Relaxed surfaces of Ni2In2Sn (P3m1)

Miller indices refer to the conventional cell with roughly a = 4.4 Å, c = 5.2 Å. A slab's termination, or an adsorbate's site, needn't be the most stable one. Unless it was free, the lattice is the bulk crystal's, which may come from another functional.

A (0001) slab (4 In, 4 Ni and 2 Sn atoms), relaxed in RPBE with the first 6 atoms held:
10
Lattice="4.5463 0 0 -2.2731 3.9372 0 0 0 23.3882" pbc="T T F"
Sn 0 2.625 5.836
Ni 0 0 7.024
In 2.273 1.312 7.644
Ni 0 2.625 8.56
In 0 0 9.642
Sn 0 2.625 11.246
Ni 0 0 12.273
In 2.273 1.312 13.253
Ni 0 2.625 13.872
In 0 0 15.033

A (0001) slab with CO added as an adsorbate (1 C, 12 In, 12 Ni, 1 O and 6 Sn atoms), relaxed in RPBE with the first 18 atoms held:
32
Lattice="0 7.8743 0 -6.8194 3.9372 0 0 0 23.3882" pbc="T T F"
In 0 0 5.835
In -2.273 3.937 5.835
In -4.546 7.874 5.835
Ni -4.546 2.625 7.014
Ni 0 2.625 7.014
Ni -2.273 6.562 7.014
In -2.273 1.312 7.622
In -4.546 5.25 7.622
In 0 5.25 7.622
Ni 0 0 8.577
Ni -2.273 3.937 8.577
Ni -4.546 7.874 8.577
Sn -4.546 2.625 9.642
Sn 0 2.625 9.642
Sn -2.273 6.562 9.642
In 0 0 11.246
In -2.273 3.937 11.246
In -4.546 7.874 11.246
Ni -4.569 2.639 12.358
Ni 0 2.597 12.358
Ni -2.25 6.576 12.358
In -2.228 1.288 13.176
In -4.591 5.225 13.176
In 0 5.304 13.175
Ni -2.273 3.94 13.828
Ni -4.547 7.877 13.828
Ni 0 0.003 14.108
Sn -4.291 2.48 15.107
Sn 0 2.919 15.107
Sn -2.529 6.417 15.107
C 0 0 15.882
O 0 0.002 17.052

A (0001) slab with CO added as an adsorbate (1 C, 12 In, 12 Ni, 1 O and 6 Sn atoms), relaxed in RPBE with the first 18 atoms held:
32
Lattice="0 7.8743 0 -6.8194 3.9372 0 0 0 23.3882" pbc="T T F"
Sn -4.546 2.625 5.836
Sn 0 2.625 5.836
Sn -2.273 6.562 5.836
Ni 0 0 7.024
Ni -2.273 3.937 7.024
Ni -4.546 7.874 7.024
In -2.273 1.312 7.644
In -4.546 5.25 7.644
In 0 5.25 7.644
Ni -4.546 2.625 8.56
Ni 0 2.625 8.56
Ni -2.273 6.562 8.56
In 0 0 9.642
In -2.273 3.937 9.642
In -4.546 7.874 9.642
Sn -4.546 2.625 11.246
Sn 0 2.625 11.246
Sn -2.273 6.562 11.246
Ni 0 0.027 12.315
Ni -2.25 3.924 12.315
Ni -4.569 7.861 12.315
In -2.215 1.347 13.197
In 0 5.182 13.197
In -4.605 5.284 13.197
Ni -4.547 2.626 13.843
Ni -2.273 6.563 13.843
Ni 0 2.626 14.091
In -2.568 4.108 15.127
In 0 7.535 15.127
In -4.252 8.045 15.127
C 0 2.625 15.857
O 0 2.624 17.03

A (0001) slab (12 In, 12 Ni and 6 Sn atoms), relaxed in RPBE with the first 18 atoms held:
30
Lattice="0 7.8743 0 -6.8194 3.9372 0 0 0 23.3882" pbc="T T F"
Sn -4.546 2.625 5.836
Sn 0 2.625 5.836
Sn -2.273 6.562 5.836
Ni 0 0 7.024
Ni -2.273 3.937 7.024
Ni -4.546 7.874 7.024
In -2.273 1.312 7.644
In -4.546 5.25 7.644
In 0 5.25 7.644
Ni -4.546 2.625 8.56
Ni 0 2.625 8.56
Ni -2.273 6.562 8.56
In 0 0 9.642
In -2.273 3.937 9.642
In -4.546 7.874 9.642
Sn -4.546 2.625 11.246
Sn 0 2.625 11.246
Sn -2.273 6.562 11.246
Ni 0 0.005 12.272
Ni -2.269 3.934 12.273
Ni -4.55 7.872 12.273
In -2.274 1.312 13.273
In -4.545 5.25 13.273
In 0 5.251 13.273
Ni -4.547 2.626 13.866
Ni 0 2.626 13.86
Ni -2.273 6.563 13.866
In -2.28 3.942 15.041
In -4.539 7.879 15.041
In 0 7.867 15.041
